Relaxed structures: Pnma Sb2Se3(100) on I4/mmm Sr2TiO4(001)

1 cell of Sb2Se3(100) on 3 of Sr2TiO4(001), with [010] along [010]; the film is strained by +0.1% and −2.8% in the plane and +1.5% along its normal. The learned potential PET-MAD placed the film on the substrate, for up to three pairs of terminations. DFT then relaxed up to 6 Å on each side of the interface, with the rest of the substrate held and the rest of the film rigid, and the same atoms of each slab alone.

The interface (36 O, 16 Sb, 24 Se, 18 Sr and 9 Ti atoms), relaxed in r2SCAN+rVV10:
103
Lattice="3.8813 0 0 0 11.6439 0 0 0 56" pbc="T T F"
O 3.874 -0.001 6.772
O 3.874 3.88 6.772
O 3.874 7.762 6.772
Sr 1.946 1.946 6.938
Sr 1.946 5.828 6.938
Sr 1.946 9.709 6.938
Ti 0.002 0.004 8.712
O 1.937 0.001 8.726
O 3.878 1.942 8.724
Ti 0.002 3.885 8.712
O 1.937 3.882 8.726
O 3.878 5.823 8.724
Ti 0.002 7.767 8.712
O 1.937 7.764 8.726
O 3.878 9.704 8.724
Sr 1.942 1.944 10.57
Sr 1.942 5.825 10.57
Sr 1.942 9.706 10.57
O 3.876 0.001 10.725
O 3.876 3.882 10.725
O 3.876 7.764 10.725
O 1.941 1.941 13.038
O 1.941 5.822 13.038
O 1.941 9.703 13.038
Sr 0 0 13.197
Sr 0 3.881 13.197
Sr 0 7.763 13.197
O 1.941 0 15.028
O 0 1.941 15.028
Ti 1.941 1.941 15.028
O 1.941 3.881 15.028
O 0 5.822 15.028
Ti 1.941 5.822 15.028
O 1.941 7.763 15.028
O 0 9.703 15.028
Ti 1.941 9.703 15.028
Sr 0 0 16.858
Sr 0 3.881 16.858
Sr 0 7.763 16.858
O 1.941 1.941 17.017
O 1.941 5.822 17.017
O 1.941 9.703 17.017
O 0.001 3.862 19.313
O 0.001 7.786 19.307
O 0.001 11.637 19.345
Sr 1.941 1.959 19.48
Sr 1.941 5.808 19.472
Sr 1.941 9.69 19.477
Ti 0.001 0.003 21.326
O 0.001 1.939 21.317
Ti 0.001 3.884 21.34
O 1.942 3.878 21.321
O 0.001 5.813 21.279
Ti 0.001 7.742 21.315
O 1.942 7.759 21.295
O 1.942 11.64 21.346
O 0.001 9.708 21.354
Sr 1.942 1.951 23.118
Sr 1.942 5.833 23.147
Sr 1.942 9.655 23.084
O 0.001 7.698 23.23
O 0 0.071 23.322
O 0.001 3.89 23.27
Se 0.006 9.829 25.736
Sb 1.948 0.016 26.499
Se 1.947 6.746 26.55
Se 0.006 1.933 27.652
Sb 0.006 8.1 27.764
Sb 1.947 4.247 28.712
Se 1.947 10.582 28.854
Se 0.007 5.656 29.862
Sb 0.006 0.827 30.021
Se 1.947 2.677 30.847
Se 0.006 8.521 31.777
Sb 1.949 6.706 32.588
Se 1.947 11.498 32.767
Se 0.01 4.744 33.702
Sb 0.007 10.088 33.952
Sb 1.95 2.422 34.717
Se 1.948 7.785 34.962
Se 0.011 1.041 35.92
Sb 0.011 5.806 36.088
Se 1.95 3.998 36.896
Se 0.01 9.825 37.856
Sb 1.95 11.635 38.676
Se 1.949 6.848 38.846
Se 0.006 1.957 39.792
Sb 0.007 8.253 40.028
Sb 1.946 4.274 40.808
Se 1.949 10.556 41.052
Se 0.004 5.665 41.995
Sb 0.005 0.886 42.168
Se 1.946 2.699 42.981
Se 0.006 8.521 43.945
Sb 1.945 6.672 44.793
Se 1.944 11.527 45.009
Se 0.013 4.748 45.903
Sb 0.004 10.015 46.123
Sb 1.947 2.178 47.086
Se 1.95 7.815 47.117
Sb 0.007 5.723 48.287
Se 0.006 0.909 48.351
Se 1.948 4.002 49.176

The strained slab of Pnma Sb2Se3(100) alone (16 Sb and 24 Se atoms), relaxed in r2SCAN+rVV10:
40
Lattice="3.8813 0 0 0 11.6439 0 0 0 38.4" pbc="T T F"
Se 0.016 9.82 7.453
Se 1.956 6.745 8.255
Sb 1.956 11.536 8.326
Se 0.016 1.987 9.493
Sb 0.016 7.995 9.535
Sb 1.956 4.202 10.475
Se 1.957 10.584 10.711
Se 0.016 5.714 11.579
Sb 0.015 0.867 11.825
Se 1.957 2.737 12.665
Se 0.014 8.525 13.575
Sb 1.957 6.71 14.385
Se 1.955 11.502 14.565
Se 0.018 4.748 15.5
Sb 0.015 10.092 15.749
Sb 1.958 2.427 16.515
Se 1.956 7.789 16.759
Se 0.019 1.045 17.717
Sb 0.019 5.81 17.885
Se 1.958 4.002 18.694
Se 0.018 9.829 19.654
Sb 1.958 11.639 20.474
Se 1.957 6.852 20.643
Se 0.014 1.961 21.59
Sb 0.015 8.257 21.826
Sb 1.954 4.278 22.606
Se 1.957 10.56 22.85
Se 0.012 5.669 23.793
Sb 0.013 0.89 23.966
Se 1.954 2.703 24.779
Se 0.014 8.525 25.742
Sb 1.953 6.676 26.59
Se 1.952 11.531 26.806
Se 0.021 4.752 27.701
Sb 0.012 10.019 27.921
Sb 1.956 2.182 28.884
Se 1.958 7.819 28.914
Se 0.015 0.913 30.149
Sb 0.015 5.727 30.084
Se 1.956 4.006 30.974
